Relaxed structures from a DFT study of Co(iPr-amd) adsorbed on Si-terminated CoSi2(111)

They can include metastable forms and reference structures, such as a clean host or a free molecule. Learned potentials proposed many of the starting structures, and made any amorphous part.

A slab (C8Co49H17N2Si96), relaxed in rev-vdW-DF2 with the first 72 atoms held:
172
Lattice="13.1029 0 0 -6.5515 11.3475 0 0 0 30" pbc="T T F"
Si 4.368 0 6
Si 10.919 0 6
Si 1.092 1.891 6
Si 7.643 1.891 6
Si -2.184 3.783 6
Si 4.368 3.783 6
Si 1.092 5.674 6
Si 7.643 5.674 6
Si -2.184 7.565 6
Si 4.368 7.565 6
Si -5.46 9.456 6
Si 1.092 9.456 6
Co 2.184 0 6.772
Co 8.735 0 6.772
Co -1.092 1.891 6.772
Co 5.46 1.891 6.772
Co 2.184 3.783 6.772
Co 8.735 3.783 6.772
Co -1.092 5.674 6.772
Co 5.459 5.674 6.772
Co -4.368 7.565 6.772
Co 2.184 7.565 6.772
Co -1.092 9.456 6.772
Co 5.459 9.456 6.772
Si 0 0 7.544
Si 6.551 0 7.544
Si 3.276 1.891 7.544
Si 9.827 1.891 7.544
Si 0 3.783 7.544
Si 6.551 3.783 7.544
Si -3.276 5.674 7.544
Si 3.276 5.674 7.544
Si 0 7.565 7.544
Si 6.551 7.565 7.544
Si -3.276 9.456 7.544
Si 3.276 9.456 7.544
Si 2.184 0 9.088
Si 8.735 0 9.088
Si -1.092 1.891 9.088
Si 5.46 1.891 9.088
Si 2.184 3.783 9.088
Si 8.735 3.783 9.088
Si -1.092 5.674 9.088
Si 5.459 5.674 9.088
Si -4.368 7.565 9.088
Si 2.184 7.565 9.088
Si -1.092 9.456 9.088
Si 5.459 9.456 9.088
Co 0 0 9.861
Co 6.551 0 9.861
Co 3.276 1.891 9.861
Co 9.827 1.891 9.861
Co 0 3.783 9.861
Co 6.551 3.783 9.861
Co -3.276 5.674 9.861
Co 3.276 5.674 9.861
Co 0 7.565 9.861
Co 6.551 7.565 9.861
Co -3.276 9.456 9.861
Co 3.276 9.456 9.861
Si 4.368 0 10.633
Si 10.919 0 10.633
Si 1.092 1.891 10.633
Si 7.643 1.891 10.633
Si -2.184 3.783 10.633
Si 4.368 3.783 10.633
Si 1.092 5.674 10.633
Si 7.643 5.674 10.633
Si -2.184 7.565 10.633
Si 4.368 7.565 10.633
Si -5.46 9.456 10.633
Si 1.092 9.456 10.633
Si 3.277 1.875 12.189
Si 9.828 1.895 12.188
Si -0.006 3.767 12.187
Si 6.547 3.777 12.184
Si 3.27 5.664 12.187
Si 9.822 5.664 12.173
Si -0.004 7.555 12.167
Si 6.535 7.559 12.189
Si -3.281 9.45 12.174
Si 3.268 9.453 12.187
Si -0.007 11.345 12.185
Si 6.548 11.339 12.186
Co 1.089 1.877 12.938
Co 7.641 1.891 12.939
Co 4.367 3.772 12.941
Co 1.083 5.661 12.936
Co 7.638 5.667 12.936
Co -2.184 7.558 12.933
Co 4.348 7.559 12.947
Co 1.081 9.453 12.939
Co 7.638 9.451 12.937
Co 4.366 11.345 12.941
Co -2.185 3.789 12.956
Co -2.186 11.33 12.955
Si 8.731 0 13.715
Si -1.094 1.893 13.727
Si 5.459 1.878 13.728
Si 2.181 3.769 13.714
Si 8.737 3.785 13.729
Si -1.081 5.663 13.746
Si 5.455 5.67 13.718
Si 2.158 7.558 13.714
Si 8.715 7.561 13.721
Si 5.453 9.448 13.719
Si -1.084 9.46 13.747
Si -4.368 11.334 13.73
Si -2.189 7.562 15.139
Si 1.084 5.643 15.249
Si 7.638 5.677 15.25
Si 10.925 0.009 15.257
Si 1.098 1.868 15.254
Si 7.652 1.906 15.256
Si -2.157 3.823 15.279
Si 4.377 3.764 15.256
Si 4.313 7.56 15.263
Si 7.635 9.444 15.25
Si 1.08 9.469 15.256
Si -2.163 11.303 15.275
Co 8.738 0.007 16.01
Co -1.089 1.905 16.029
Co 5.463 1.864 16.031
Co 2.19 3.758 16.01
Co 8.757 3.8 16.04
Co 5.448 5.676 16.018
Co 2.072 7.551 16.03
Co 8.729 7.559 16.023
Co 5.443 9.442 16.019
Co -4.353 11.32 16.043
Co -1.052 5.724 16.084
Co -1.064 9.399 16.082
Si 3.279 1.88 16.707
Si 9.828 1.885 16.703
Si 0.014 3.78 16.694
Si 6.548 3.777 16.7
Si 3.268 5.66 16.664
Si 6.543 7.56 16.673
Si 3.258 9.45 16.666
Si 0.013 11.333 16.691
Si 6.545 11.34 16.701
Si 9.785 5.641 16.831
Si -3.32 9.478 16.82
Si 0.051 7.573 17.243
Co -2.231 7.556 17.409
H 2.326 7.575 18.603
N 0.353 7.603 19.048
H -3.972 7.679 19.221
N -1.938 7.611 19.288
H 1.789 5.367 19.52
C 1.75 7.539 19.544
C -0.746 7.648 19.855
H 1.862 9.689 19.855
C -3.228 7.649 20.032
H 9.73 5.487 20.123
C 2.112 6.191 20.174
H -3.194 9.813 20.219
H 3.206 6.125 20.28
C 2.217 8.764 20.335
H 3.317 8.788 20.329
C -3.52 6.35 20.79
C -3.457 8.936 20.831
H 8.532 6.351 21.116
H -4.526 9.013 21.082
H 1.674 6.028 21.169
C -0.571 7.807 21.342
H 1.894 8.767 21.385
H -0.435 8.872 21.583
H -2.895 6.203 21.681
H 0.308 7.269 21.703
H -2.891 8.984 21.77
H -1.442 7.445 21.889

A slab (C8Co49H17N2Si96), relaxed in rev-vdW-DF2 with the first 72 atoms held:
172
Lattice="13.1029 0 0 -6.5515 11.3475 0 0 0 30" pbc="T T F"
Si 4.368 0 6
Si 10.919 0 6
Si 1.092 1.891 6
Si 7.643 1.891 6
Si -2.184 3.783 6
Si 4.368 3.783 6
Si 1.092 5.674 6
Si 7.643 5.674 6
Si -2.184 7.565 6
Si 4.368 7.565 6
Si -5.46 9.456 6
Si 1.092 9.456 6
Co 2.184 0 6.772
Co 8.735 0 6.772
Co -1.092 1.891 6.772
Co 5.46 1.891 6.772
Co 2.184 3.783 6.772
Co 8.735 3.783 6.772
Co -1.092 5.674 6.772
Co 5.459 5.674 6.772
Co -4.368 7.565 6.772
Co 2.184 7.565 6.772
Co -1.092 9.456 6.772
Co 5.459 9.456 6.772
Si 0 0 7.544
Si 6.551 0 7.544
Si 3.276 1.891 7.544
Si 9.827 1.891 7.544
Si 0 3.783 7.544
Si 6.551 3.783 7.544
Si -3.276 5.674 7.544
Si 3.276 5.674 7.544
Si 0 7.565 7.544
Si 6.551 7.565 7.544
Si -3.276 9.456 7.544
Si 3.276 9.456 7.544
Si 2.184 0 9.088
Si 8.735 0 9.088
Si -1.092 1.891 9.088
Si 5.46 1.891 9.088
Si 2.184 3.783 9.088
Si 8.735 3.783 9.088
Si -1.092 5.674 9.088
Si 5.459 5.674 9.088
Si -4.368 7.565 9.088
Si 2.184 7.565 9.088
Si -1.092 9.456 9.088
Si 5.459 9.456 9.088
Co 0 0 9.861
Co 6.551 0 9.861
Co 3.276 1.891 9.861
Co 9.827 1.891 9.861
Co 0 3.783 9.861
Co 6.551 3.783 9.861
Co -3.276 5.674 9.861
Co 3.276 5.674 9.861
Co 0 7.565 9.861
Co 6.551 7.565 9.861
Co -3.276 9.456 9.861
Co 3.276 9.456 9.861
Si 4.368 0 10.633
Si 10.919 0 10.633
Si 1.092 1.891 10.633
Si 7.643 1.891 10.633
Si -2.184 3.783 10.633
Si 4.368 3.783 10.633
Si 1.092 5.674 10.633
Si 7.643 5.674 10.633
Si -2.184 7.565 10.633
Si 4.368 7.565 10.633
Si -5.46 9.456 10.633
Si 1.092 9.456 10.633
Si 3.267 1.887 12.186
Si 9.83 1.88 12.187
Si -0.02 3.778 12.19
Si 6.547 3.773 12.169
Si 3.264 5.671 12.188
Si 9.823 5.665 12.174
Si -0.005 7.558 12.185
Si 6.546 7.558 12.173
Si 3.28 9.439 12.19
Si -3.274 9.459 12.187
Si 0 11.337 12.185
Si 6.547 11.34 12.185
Co 4.372 0.009 12.947
Co 1.08 1.885 12.941
Co 7.646 1.883 12.934
Co 4.362 3.781 12.937
Co 1.079 5.669 12.939
Co 7.639 5.666 12.941
Co -2.186 7.56 12.934
Co 1.091 9.443 12.942
Co 7.64 9.452 12.934
Co 4.369 11.335 12.939
Co 10.899 3.779 12.957
Co 4.372 7.549 12.954
Si 5.469 1.908 13.715
Si 11.997 1.886 13.726
Si 2.173 3.78 13.713
Si 8.727 3.76 13.747
Si -1.107 5.666 13.729
Si 5.443 5.661 13.745
Si -4.361 7.577 13.721
Si 2.185 7.551 13.727
Si 5.461 9.441 13.728
Si -1.096 9.454 13.718
Si -4.368 11.344 13.716
Si 2.187 11.335 13.715
Si 7.667 1.865 15.243
Si 4.342 3.796 15.25
Si 7.634 5.665 15.152
Si -2.192 7.567 15.247
Si -5.453 9.451 15.247
Si 4.397 0.048 15.264
Si 1.069 1.886 15.256
Si 10.856 3.77 15.278
Si 1.061 5.67 15.255
Si 4.384 7.515 15.275
Si 1.095 9.434 15.257
Si 4.378 11.32 15.255
Co 2.195 0.002 16.014
Co 11.985 1.888 16.029
Co 5.522 1.992 16.033
Co 2.156 3.779 16.009
Co -1.139 5.657 16.042
Co 2.191 7.542 16.03
Co 8.735 7.562 16.018
Co 5.469 9.413 16.042
Co -1.099 9.464 16.016
Co 2.194 11.319 16.014
Co 8.647 3.754 16.085
Co 5.475 5.605 16.081
Si 3.275 1.897 16.662
Si 9.811 1.868 16.697
Si -0.016 3.774 16.706
Si 3.263 5.65 16.695
Si -0.009 7.554 16.698
Si 3.277 9.437 16.71
Si -3.277 9.461 16.657
Si 0.006 11.345 16.672
Si 6.548 11.339 16.696
Si -3.254 5.664 16.815
Si 6.542 7.588 16.818
Si 6.504 3.755 17.265
Co 7.667 5.714 17.433
H 5.423 1.75 18.596
H -3.5 7.447 19.049
N 6.311 3.507 19.063
N 7.5 5.482 19.348
H 7.225 8.32 19.325
C 5.629 2.278 19.544
H 3.668 3.21 19.522
H 7.485 1.18 19.783
C 6.838 4.462 19.879
H -2.982 5.974 19.918
C -3.606 6.878 19.982
H 3.7 1.562 20.189
C 4.246 2.519 20.155
C 6.539 1.327 20.326
C 8.037 6.525 20.265
C 7.15 7.772 20.277
H 6.045 0.346 20.406
H 6.092 7.514 20.438
H -3.225 7.502 20.805
H 7.47 8.452 21.081
H 4.261 2.925 21.177
H 6.775 1.664 21.345
H 8.028 6.11 21.281
C 6.647 4.353 21.374
H 6.012 3.512 21.64
H 6.181 5.265 21.772
H 7.613 4.217 21.883

A slab (C8Co49H17N2Si96), relaxed in rev-vdW-DF2 with the first 72 atoms held:
172
Lattice="13.1029 0 0 -6.5515 11.3475 0 0 0 30" pbc="T T F"
Si 4.368 0 6
Si 10.919 0 6
Si 1.092 1.891 6
Si 7.643 1.891 6
Si -2.184 3.783 6
Si 4.368 3.783 6
Si 1.092 5.674 6
Si 7.643 5.674 6
Si -2.184 7.565 6
Si 4.368 7.565 6
Si -5.46 9.456 6
Si 1.092 9.456 6
Co 2.184 0 6.772
Co 8.735 0 6.772
Co -1.092 1.891 6.772
Co 5.46 1.891 6.772
Co 2.184 3.783 6.772
Co 8.735 3.783 6.772
Co -1.092 5.674 6.772
Co 5.459 5.674 6.772
Co -4.368 7.565 6.772
Co 2.184 7.565 6.772
Co -1.092 9.456 6.772
Co 5.459 9.456 6.772
Si 0 0 7.544
Si 6.551 0 7.544
Si 3.276 1.891 7.544
Si 9.827 1.891 7.544
Si 0 3.783 7.544
Si 6.551 3.783 7.544
Si -3.276 5.674 7.544
Si 3.276 5.674 7.544
Si 0 7.565 7.544
Si 6.551 7.565 7.544
Si -3.276 9.456 7.544
Si 3.276 9.456 7.544
Si 2.184 0 9.088
Si 8.735 0 9.088
Si -1.092 1.891 9.088
Si 5.46 1.891 9.088
Si 2.184 3.783 9.088
Si 8.735 3.783 9.088
Si -1.092 5.674 9.088
Si 5.459 5.674 9.088
Si -4.368 7.565 9.088
Si 2.184 7.565 9.088
Si -1.092 9.456 9.088
Si 5.459 9.456 9.088
Co 0 0 9.861
Co 6.551 0 9.861
Co 3.276 1.891 9.861
Co 9.827 1.891 9.861
Co 0 3.783 9.861
Co 6.551 3.783 9.861
Co -3.276 5.674 9.861
Co 3.276 5.674 9.861
Co 0 7.565 9.861
Co 6.551 7.565 9.861
Co -3.276 9.456 9.861
Co 3.276 9.456 9.861
Si 4.368 0 10.633
Si 10.919 0 10.633
Si 1.092 1.891 10.633
Si 7.643 1.891 10.633
Si -2.184 3.783 10.633
Si 4.368 3.783 10.633
Si 1.092 5.674 10.633
Si 7.643 5.674 10.633
Si -2.184 7.565 10.633
Si 4.368 7.565 10.633
Si -5.46 9.456 10.633
Si 1.092 9.456 10.633
Si 3.274 1.891 12.183
Si 9.826 1.885 12.184
Si 0.006 3.792 12.188
Si 6.548 3.779 12.187
Si 3.267 5.672 12.175
Si 9.815 5.67 12.184
Si -0.002 7.562 12.187
Si 6.536 7.563 12.177
Si -3.286 9.456 12.184
Si 3.269 9.45 12.174
Si 0.008 11.334 12.191
Si 6.548 11.345 12.184
Co 1.091 1.891 12.935
Co 7.644 1.888 12.936
Co 4.363 3.786 12.938
Co 10.916 3.78 12.934
Co 7.629 5.676 12.939
Co -2.194 7.563 12.921
Co 4.352 7.562 12.949
Co 7.631 9.451 12.938
Co -2.185 11.346 12.934
Co 4.365 11.338 12.937
Co 1.1 5.684 12.968
Co 1.101 9.441 12.966
Si -1.092 1.893 13.71
Si 5.46 1.887 13.71
Si 2.188 3.785 13.724
Si 8.729 3.787 13.712
Si -1.098 5.676 13.706
Si 5.453 5.662 13.725
Si 8.722 7.563 13.712
Si -1.097 9.449 13.704
Si 5.455 9.464 13.726
Si -4.373 11.341 13.713
Si 2.19 11.341 13.72
Si 2.167 7.563 13.787
Si 1.092 1.879 15.244
Si 7.645 1.9 15.245
Si 10.912 3.781 15.248
Si -2.224 7.564 15.217
Si 4.316 7.561 15.17
Si -2.19 11.345 15.249
Si 10.932 0.013 15.251
Si 4.381 3.762 15.252
Si 1.114 5.669 15.291
Si 7.615 5.674 15.252
Si 1.117 9.456 15.29
Si 7.614 9.452 15.251
Co 8.745 0.022 16.026
Co -1.086 1.899 16.012
Co 5.468 1.876 16.013
Co 2.192 3.753 16.03
Co 8.727 3.796 16.015
Co -1.097 5.674 16.002
Co 5.411 5.679 16.035
Co 8.715 7.562 16.025
Co 5.411 9.44 16.035
Co -1.094 9.451 15.998
Co -4.377 11.33 16.013
Co 2.169 7.561 16.23
Si -0.075 7.562 16.578
Si 3.286 1.861 16.708
Si 9.836 1.915 16.706
Si -0.006 3.786 16.696
Si 6.545 3.778 16.661
Si -3.272 5.679 16.697
Si -3.271 9.447 16.693
Si -0.003 11.339 16.695
Si 6.542 11.346 16.661
Si 6.628 7.561 16.805
Si 3.233 5.561 16.861
Si 3.232 9.562 16.861
Co 4.468 7.561 17.403
C 2.329 7.56 18.33
N 3.232 6.363 18.487
N 3.227 8.762 18.487
H 0.515 6.66 19.095
H 0.506 8.442 19.096
H 5.193 4.514 19.177
H 5.15 10.651 19.169
C 1.133 7.554 19.265
H 2.747 3.787 19.409
H 2.693 11.325 19.414
H 5.681 6.144 19.689
H 5.676 9.028 19.671
C 3.537 5.766 19.823
C 3.526 9.362 19.823
C 4.991 5.316 19.905
C 4.971 9.842 19.895
C 2.587 4.605 20.128
H 1.533 4.905 20.065
H 1.507 10.185 20.083
C 2.556 10.505 20.135
H 1.435 7.555 20.328
H 3.382 6.564 20.568
H 3.392 8.561 20.568
H 5.204 4.923 20.91
H 5.184 10.236 20.9
H 2.778 4.219 21.14
H 2.75 10.896 21.145

A slab (C8Co49H17N2Si96), relaxed in rev-vdW-DF2 with the first 72 atoms held:
172
Lattice="13.1029 0 0 -6.5515 11.3475 0 0 0 30" pbc="T T F"
Si 4.368 0 6
Si 10.919 0 6
Si 1.092 1.891 6
Si 7.643 1.891 6
Si -2.184 3.783 6
Si 4.368 3.783 6
Si 1.092 5.674 6
Si 7.643 5.674 6
Si -2.184 7.565 6
Si 4.368 7.565 6
Si -5.46 9.456 6
Si 1.092 9.456 6
Co 2.184 0 6.772
Co 8.735 0 6.772
Co -1.092 1.891 6.772
Co 5.46 1.891 6.772
Co 2.184 3.783 6.772
Co 8.735 3.783 6.772
Co -1.092 5.674 6.772
Co 5.459 5.674 6.772
Co -4.368 7.565 6.772
Co 2.184 7.565 6.772
Co -1.092 9.456 6.772
Co 5.459 9.456 6.772
Si 0 0 7.544
Si 6.551 0 7.544
Si 3.276 1.891 7.544
Si 9.827 1.891 7.544
Si 0 3.783 7.544
Si 6.551 3.783 7.544
Si -3.276 5.674 7.544
Si 3.276 5.674 7.544
Si 0 7.565 7.544
Si 6.551 7.565 7.544
Si -3.276 9.456 7.544
Si 3.276 9.456 7.544
Si 2.184 0 9.088
Si 8.735 0 9.088
Si -1.092 1.891 9.088
Si 5.46 1.891 9.088
Si 2.184 3.783 9.088
Si 8.735 3.783 9.088
Si -1.092 5.674 9.088
Si 5.459 5.674 9.088
Si -4.368 7.565 9.088
Si 2.184 7.565 9.088
Si -1.092 9.456 9.088
Si 5.459 9.456 9.088
Co 0 0 9.861
Co 6.551 0 9.861
Co 3.276 1.891 9.861
Co 9.827 1.891 9.861
Co 0 3.783 9.861
Co 6.551 3.783 9.861
Co -3.276 5.674 9.861
Co 3.276 5.674 9.861
Co 0 7.565 9.861
Co 6.551 7.565 9.861
Co -3.276 9.456 9.861
Co 3.276 9.456 9.861
Si 4.368 0 10.633
Si 10.919 0 10.633
Si 1.092 1.891 10.633
Si 7.643 1.891 10.633
Si -2.184 3.783 10.633
Si 4.368 3.783 10.633
Si 1.092 5.674 10.633
Si 7.643 5.674 10.633
Si -2.184 7.565 10.633
Si 4.368 7.565 10.633
Si -5.46 9.456 10.633
Si 1.092 9.456 10.633
Si 3.27 1.881 12.187
Si 9.822 1.881 12.173
Si -0.004 3.772 12.167
Si 6.535 3.776 12.189
Si 3.268 5.67 12.187
Si 9.822 5.668 12.174
Si -0.008 7.562 12.185
Si 6.548 7.556 12.186
Si -3.275 9.439 12.189
Si 3.276 9.459 12.188
Si -0.004 11.341 12.184
Si 6.546 11.332 12.188
Co 1.083 1.878 12.936
Co 7.638 1.884 12.936
Co 4.347 3.776 12.947
Co 10.919 3.775 12.934
Co 1.081 5.67 12.939
Co 7.638 5.668 12.937
Co 4.366 7.562 12.941
Co 7.641 9.441 12.938
Co 1.089 9.455 12.939
Co -2.184 11.336 12.941
Co 10.918 0.006 12.955
Co -2.186 7.547 12.955
Si 8.737 0.002 13.729
Si -1.082 1.879 13.746
Si 5.454 1.888 13.718
Si 2.158 3.775 13.714
Si 8.715 3.778 13.721
Si -1.083 5.677 13.748
Si 5.453 5.665 13.719
Si 2.18 7.564 13.715
Si 8.736 7.551 13.73
Si -1.093 9.442 13.728
Si 5.458 9.458 13.727
Si -4.371 11.334 13.713
Si 10.914 3.778 15.139
Si 1.084 1.861 15.249
Si 7.638 1.894 15.25
Si 10.945 0.038 15.278
Si 4.313 3.777 15.263
Si 1.08 5.686 15.255
Si 7.635 5.661 15.25
Si -2.162 7.518 15.276
Si 4.374 7.573 15.257
Si 7.65 9.432 15.254
Si 1.1 9.47 15.256
Si -2.175 11.328 15.256
Co 8.756 0.017 16.04
Co 5.448 1.893 16.018
Co 2.071 3.769 16.031
Co 8.729 3.776 16.023
Co 5.443 5.659 16.02
Co -4.352 7.536 16.044
Co 2.187 7.572 16.01
Co -1.088 9.428 16.031
Co 5.462 9.469 16.029
Co -4.362 11.322 16.01
Co -1.053 1.939 16.082
Co -1.062 5.614 16.084
Si 3.268 1.878 16.664
Si 6.542 3.776 16.673
Si 3.258 5.667 16.667
Si 0.013 7.549 16.691
Si 6.546 7.556 16.701
Si -3.273 9.444 16.707
Si 3.276 9.449 16.703
Si -6.537 11.344 16.693
Si -0.004 11.341 16.7
Si 9.784 1.857 16.829
Si 9.784 5.694 16.823
Si 0.05 3.783 17.245
Co 10.872 3.772 17.41
H 2.324 3.791 18.603
N 0.352 3.801 19.05
H 9.13 3.891 19.224
N -1.939 3.81 19.29
H 1.805 1.578 19.53
C 1.75 3.75 19.546
H 1.844 5.902 19.846
C -0.747 3.839 19.857
C 9.874 3.84 20.034
H 9.716 1.677 20.077
C 2.13 2.408 20.177
H 3.226 2.352 20.269
C 2.202 4.982 20.334
H 3.303 5.015 20.335
H -3.176 5.998 20.275
C 9.576 2.526 20.763
C 9.65 5.109 20.862
H 8.526 2.526 21.092
H 8.58 5.19 21.106
H 1.707 2.246 21.179
C -0.574 3.976 21.346
H 1.871 4.989 21.381
H 10.202 2.356 21.649
H -0.462 5.04 21.607
H 0.316 3.451 21.698
H -2.895 5.129 21.807
H -1.437 3.586 21.887
